Relaxed structures from a DFT study of cyclo[C(CHC)CHCHCHCH] adsorbed on Ir(111)

They can include metastable forms and reference structures, such as a clean host or a free molecule. Learned potentials proposed many of the starting structures, and made any amorphous part.

A slab (C7H5Ir96), relaxed in rev-vdW-DF2 with the first 64 atoms held:
108
Lattice="10.9144 0 0 -5.4572 9.4522 0 0 0 27.5" pbc="T T F"
Ir 1.364 0.788 6
Ir 4.093 0.788 6
Ir 6.822 0.788 6
Ir 9.55 0.788 6
Ir 0 3.151 6
Ir 2.729 3.151 6
Ir 5.457 3.151 6
Ir 8.186 3.151 6
Ir -1.364 5.514 6
Ir 1.364 5.514 6
Ir 4.093 5.514 6
Ir 6.822 5.514 6
Ir -2.729 7.877 6
Ir 0 7.877 6
Ir 2.729 7.877 6
Ir 5.457 7.877 6
Ir 0 0 8.228
Ir 2.729 0 8.228
Ir 5.457 0 8.228
Ir 8.186 0 8.228
Ir -1.364 2.363 8.228
Ir 1.364 2.363 8.228
Ir 4.093 2.363 8.228
Ir 6.822 2.363 8.228
Ir -2.729 4.726 8.228
Ir 0 4.726 8.228
Ir 2.729 4.726 8.228
Ir 5.457 4.726 8.228
Ir -4.093 7.089 8.228
Ir -1.364 7.089 8.228
Ir 1.364 7.089 8.228
Ir 4.093 7.089 8.228
Ir 0 1.575 10.456
Ir 2.729 1.575 10.456
Ir 5.457 1.575 10.456
Ir 8.186 1.575 10.456
Ir -1.364 3.938 10.456
Ir 1.364 3.938 10.456
Ir 4.093 3.938 10.456
Ir 6.822 3.938 10.456
Ir -2.729 6.301 10.456
Ir 0 6.301 10.456
Ir 2.729 6.301 10.456
Ir 5.457 6.301 10.456
Ir -4.093 8.665 10.456
Ir -1.364 8.665 10.456
Ir 1.364 8.665 10.456
Ir 4.093 8.665 10.456
Ir 1.364 0.788 12.684
Ir 4.093 0.788 12.684
Ir 6.822 0.788 12.684
Ir 9.55 0.788 12.684
Ir 0 3.151 12.684
Ir 2.729 3.151 12.684
Ir 5.457 3.151 12.684
Ir 8.186 3.151 12.684
Ir -1.364 5.514 12.684
Ir 1.364 5.514 12.684
Ir 4.093 5.514 12.684
Ir 6.822 5.514 12.684
Ir -2.729 7.877 12.684
Ir 0 7.877 12.684
Ir 2.729 7.877 12.684
Ir 5.457 7.877 12.684
Ir -1.36 2.357 14.885
Ir 1.366 2.353 14.892
Ir 4.093 2.359 14.886
Ir 6.828 2.367 14.896
Ir 0.01 4.729 14.895
Ir 2.741 4.731 14.898
Ir 5.471 4.739 14.897
Ir -2.71 4.755 14.921
Ir -4.078 7.096 14.91
Ir -1.365 7.099 14.881
Ir 1.386 7.082 14.9
Ir 4.095 7.096 14.926
Ir -2.741 9.441 14.888
Ir 0.005 9.434 14.921
Ir 2.723 9.434 14.917
Ir 5.428 9.419 14.944
Ir 0.013 1.577 17.08
Ir 2.741 1.576 17.078
Ir 5.455 1.62 17.063
Ir 8.199 1.625 17.057
Ir -1.333 3.901 17.07
Ir 1.39 3.89 17.067
Ir 4.12 3.928 17.07
Ir 6.851 3.957 17.084
Ir 0.065 6.223 17.077
Ir 2.782 6.249 17.111
Ir 5.536 6.279 17.086
Ir -4.112 8.678 17.087
Ir 1.355 8.713 17.139
Ir -1.368 8.75 17.148
Ir -2.686 6.311 17.272
Ir 4.085 8.676 17.35
C -1.189 7.223 18.404
C 2.566 6.744 19.171
C -0.016 6.804 19.155
C 1.288 7.538 19.163
C 3.671 7.728 19.343
C 1.631 8.938 19.261
C 3.12 9.047 19.365
H 6.425 0.247 19.674
H 9.055 0.452 19.84
H 2.588 5.819 19.761
H -0.089 5.953 19.842
H 4.619 7.452 19.806

A slab (C7H5Ir96), relaxed in rev-vdW-DF2 with the first 64 atoms held:
108
Lattice="10.9144 0 0 -5.4572 9.4522 0 0 0 27.5" pbc="T T F"
Ir 1.364 0.788 6
Ir 4.093 0.788 6
Ir 6.822 0.788 6
Ir 9.55 0.788 6
Ir 0 3.151 6
Ir 2.729 3.151 6
Ir 5.457 3.151 6
Ir 8.186 3.151 6
Ir -1.364 5.514 6
Ir 1.364 5.514 6
Ir 4.093 5.514 6
Ir 6.822 5.514 6
Ir -2.729 7.877 6
Ir 0 7.877 6
Ir 2.729 7.877 6
Ir 5.457 7.877 6
Ir 0 0 8.228
Ir 2.729 0 8.228
Ir 5.457 0 8.228
Ir 8.186 0 8.228
Ir -1.364 2.363 8.228
Ir 1.364 2.363 8.228
Ir 4.093 2.363 8.228
Ir 6.822 2.363 8.228
Ir -2.729 4.726 8.228
Ir 0 4.726 8.228
Ir 2.729 4.726 8.228
Ir 5.457 4.726 8.228
Ir -4.093 7.089 8.228
Ir -1.364 7.089 8.228
Ir 1.364 7.089 8.228
Ir 4.093 7.089 8.228
Ir 0 1.575 10.456
Ir 2.729 1.575 10.456
Ir 5.457 1.575 10.456
Ir 8.186 1.575 10.456
Ir -1.364 3.938 10.456
Ir 1.364 3.938 10.456
Ir 4.093 3.938 10.456
Ir 6.822 3.938 10.456
Ir -2.729 6.301 10.456
Ir 0 6.301 10.456
Ir 2.729 6.301 10.456
Ir 5.457 6.301 10.456
Ir -4.093 8.665 10.456
Ir -1.364 8.665 10.456
Ir 1.364 8.665 10.456
Ir 4.093 8.665 10.456
Ir 1.364 0.788 12.684
Ir 4.093 0.788 12.684
Ir 6.822 0.788 12.684
Ir 9.55 0.788 12.684
Ir 0 3.151 12.684
Ir 2.729 3.151 12.684
Ir 5.457 3.151 12.684
Ir 8.186 3.151 12.684
Ir -1.364 5.514 12.684
Ir 1.364 5.514 12.684
Ir 4.093 5.514 12.684
Ir 6.822 5.514 12.684
Ir -2.729 7.877 12.684
Ir 0 7.877 12.684
Ir 2.729 7.877 12.684
Ir 5.457 7.877 12.684
Ir 8.177 0.021 14.91
Ir 4.103 2.347 14.902
Ir -1.365 2.365 14.901
Ir 1.372 2.36 14.899
Ir 6.825 2.363 14.914
Ir 0.01 4.734 14.904
Ir 2.735 4.733 14.891
Ir 5.461 4.73 14.879
Ir 8.187 4.716 14.897
Ir -4.068 7.075 14.907
Ir -1.354 7.078 14.919
Ir 1.357 7.094 14.903
Ir 4.093 7.098 14.894
Ir -2.707 9.43 14.911
Ir -0.017 9.429 14.94
Ir -5.451 9.45 14.898
Ir 0.049 1.545 17.081
Ir 5.414 1.547 17.094
Ir 2.746 1.567 17.082
Ir -1.258 3.914 17.091
Ir 1.428 3.912 17.065
Ir 4.113 3.935 17.076
Ir -2.777 6.299 17.107
Ir 0.067 6.273 17.122
Ir 2.754 6.305 17.074
Ir 5.428 6.294 17.058
Ir -4.123 8.675 17.056
Ir 1.416 8.7 17.075
Ir 4.095 8.681 17.078
Ir 6.754 3.925 17.176
Ir 8.199 1.591 17.285
Ir -1.35 8.62 17.354
C 8.144 3.322 18.444
C -1.783 4.106 19.17
C -1.742 5.597 19.18
C -0.432 6.328 19.192
C -2.8 6.583 19.237
C -0.755 7.776 19.352
C -2.177 7.935 19.362
H 7.127 6.367 19.648
H -1.077 3.604 19.841
H 0.391 5.899 19.776
H -0.059 8.466 19.83
H -2.702 8.765 19.835

A slab (C7H5Ir96), relaxed in rev-vdW-DF2 with the first 64 atoms held:
108
Lattice="10.9144 0 0 -5.4572 9.4522 0 0 0 27.5" pbc="T T F"
Ir 1.364 0.788 6
Ir 4.093 0.788 6
Ir 6.822 0.788 6
Ir 9.55 0.788 6
Ir 0 3.151 6
Ir 2.729 3.151 6
Ir 5.457 3.151 6
Ir 8.186 3.151 6
Ir -1.364 5.514 6
Ir 1.364 5.514 6
Ir 4.093 5.514 6
Ir 6.822 5.514 6
Ir -2.729 7.877 6
Ir 0 7.877 6
Ir 2.729 7.877 6
Ir 5.457 7.877 6
Ir 0 0 8.228
Ir 2.729 0 8.228
Ir 5.457 0 8.228
Ir 8.186 0 8.228
Ir -1.364 2.363 8.228
Ir 1.364 2.363 8.228
Ir 4.093 2.363 8.228
Ir 6.822 2.363 8.228
Ir -2.729 4.726 8.228
Ir 0 4.726 8.228
Ir 2.729 4.726 8.228
Ir 5.457 4.726 8.228
Ir -4.093 7.089 8.228
Ir -1.364 7.089 8.228
Ir 1.364 7.089 8.228
Ir 4.093 7.089 8.228
Ir 0 1.575 10.456
Ir 2.729 1.575 10.456
Ir 5.457 1.575 10.456
Ir 8.186 1.575 10.456
Ir -1.364 3.938 10.456
Ir 1.364 3.938 10.456
Ir 4.093 3.938 10.456
Ir 6.822 3.938 10.456
Ir -2.729 6.301 10.456
Ir 0 6.301 10.456
Ir 2.729 6.301 10.456
Ir 5.457 6.301 10.456
Ir -4.093 8.665 10.456
Ir -1.364 8.665 10.456
Ir 1.364 8.665 10.456
Ir 4.093 8.665 10.456
Ir 1.364 0.788 12.684
Ir 4.093 0.788 12.684
Ir 6.822 0.788 12.684
Ir 9.55 0.788 12.684
Ir 0 3.151 12.684
Ir 2.729 3.151 12.684
Ir 5.457 3.151 12.684
Ir 8.186 3.151 12.684
Ir -1.364 5.514 12.684
Ir 1.364 5.514 12.684
Ir 4.093 5.514 12.684
Ir 6.822 5.514 12.684
Ir -2.729 7.877 12.684
Ir 0 7.877 12.684
Ir 2.729 7.877 12.684
Ir 5.457 7.877 12.684
Ir -1.359 2.353 14.882
Ir 1.377 2.373 14.919
Ir 4.088 2.377 14.91
Ir 6.817 2.357 14.891
Ir 0.011 4.731 14.905
Ir 2.727 4.739 14.893
Ir 5.44 4.722 14.899
Ir 8.185 4.725 14.899
Ir -1.347 7.091 14.922
Ir 1.363 7.085 14.911
Ir 4.079 7.073 14.911
Ir 6.821 7.087 14.892
Ir -2.7 9.447 14.911
Ir -0.004 9.442 14.924
Ir 2.733 9.442 14.89
Ir -5.447 9.451 14.893
Ir 2.751 1.519 17.082
Ir 0.001 1.557 17.074
Ir 5.452 1.61 17.084
Ir 8.2 1.58 17.065
Ir -1.403 3.893 17.058
Ir 1.302 3.884 17.145
Ir 6.814 3.929 17.09
Ir -0.066 6.231 17.145
Ir -2.777 6.287 17.066
Ir 5.491 6.318 17.075
Ir -4.075 8.659 17.08
Ir 1.376 8.729 17.088
Ir 4.15 8.685 17.064
Ir 4.131 3.915 17.214
Ir 2.761 6.413 17.242
Ir -1.329 8.63 17.262
C 2.755 4.706 18.385
C 1.101 8.37 19.144
C 1.561 4.636 19.198
C 0.944 5.996 19.23
C 1.907 7.114 19.185
C -0.363 8.01 19.215
C -0.399 6.516 19.278
H -1.265 5.962 19.642
H 1.442 9.225 19.735
H 2.78 7.066 19.846
H -1.001 8.58 19.904
H 1.366 3.887 19.969

A slab (C7H5Ir96), relaxed in rev-vdW-DF2 with the first 64 atoms held:
108
Lattice="10.9144 0 0 -5.4572 9.4522 0 0 0 27.5" pbc="T T F"
Ir 1.364 0.788 6
Ir 4.093 0.788 6
Ir 6.822 0.788 6
Ir 9.55 0.788 6
Ir 0 3.151 6
Ir 2.729 3.151 6
Ir 5.457 3.151 6
Ir 8.186 3.151 6
Ir -1.364 5.514 6
Ir 1.364 5.514 6
Ir 4.093 5.514 6
Ir 6.822 5.514 6
Ir -2.729 7.877 6
Ir 0 7.877 6
Ir 2.729 7.877 6
Ir 5.457 7.877 6
Ir 0 0 8.228
Ir 2.729 0 8.228
Ir 5.457 0 8.228
Ir 8.186 0 8.228
Ir -1.364 2.363 8.228
Ir 1.364 2.363 8.228
Ir 4.093 2.363 8.228
Ir 6.822 2.363 8.228
Ir -2.729 4.726 8.228
Ir 0 4.726 8.228
Ir 2.729 4.726 8.228
Ir 5.457 4.726 8.228
Ir -4.093 7.089 8.228
Ir -1.364 7.089 8.228
Ir 1.364 7.089 8.228
Ir 4.093 7.089 8.228
Ir 0 1.575 10.456
Ir 2.729 1.575 10.456
Ir 5.457 1.575 10.456
Ir 8.186 1.575 10.456
Ir -1.364 3.938 10.456
Ir 1.364 3.938 10.456
Ir 4.093 3.938 10.456
Ir 6.822 3.938 10.456
Ir -2.729 6.301 10.456
Ir 0 6.301 10.456
Ir 2.729 6.301 10.456
Ir 5.457 6.301 10.456
Ir -4.093 8.665 10.456
Ir -1.364 8.665 10.456
Ir 1.364 8.665 10.456
Ir 4.093 8.665 10.456
Ir 1.364 0.788 12.684
Ir 4.093 0.788 12.684
Ir 6.822 0.788 12.684
Ir 9.55 0.788 12.684
Ir 0 3.151 12.684
Ir 2.729 3.151 12.684
Ir 5.457 3.151 12.684
Ir 8.186 3.151 12.684
Ir -1.364 5.514 12.684
Ir 1.364 5.514 12.684
Ir 4.093 5.514 12.684
Ir 6.822 5.514 12.684
Ir -2.729 7.877 12.684
Ir 0 7.877 12.684
Ir 2.729 7.877 12.684
Ir 5.457 7.877 12.684
Ir 1.37 2.364 14.895
Ir 4.097 2.361 14.89
Ir 6.819 2.353 14.895
Ir 9.549 2.362 14.883
Ir -2.724 4.726 14.887
Ir 0.01 4.734 14.893
Ir 2.752 4.742 14.907
Ir 5.469 4.743 14.908
Ir -4.085 7.084 14.91
Ir -1.364 7.096 14.92
Ir 1.385 7.092 14.909
Ir 4.112 7.085 14.896
Ir -2.73 9.434 14.923
Ir -0.013 9.426 14.909
Ir 2.738 9.436 14.917
Ir 5.462 9.44 14.91
Ir -0.004 1.632 17.06
Ir 2.753 1.62 17.066
Ir 5.459 1.562 17.079
Ir 8.188 1.582 17.073
Ir -1.34 3.922 17.068
Ir 4.116 3.901 17.073
Ir 6.843 3.876 17.071
Ir 1.389 3.951 17.077
Ir -2.652 6.257 17.089
Ir 0.054 6.286 17.082
Ir 1.321 8.677 17.083
Ir 4.09 8.741 17.146
Ir -4.11 8.756 17.145
Ir 5.571 6.21 17.242
Ir 2.716 6.286 17.211
Ir -1.39 8.651 17.253
C 4.103 7.071 18.382
C -2.811 6.683 19.143
C 6.613 6.608 19.185
C 6.122 8 19.229
C -2.395 8.133 19.211
C 4.634 8.141 19.197
C -3.675 8.906 19.275
H 1.732 0.482 19.637
H -2.239 5.964 19.738
H 6.139 5.873 19.846
H -1.586 8.404 19.903
H 4.081 8.681 19.969
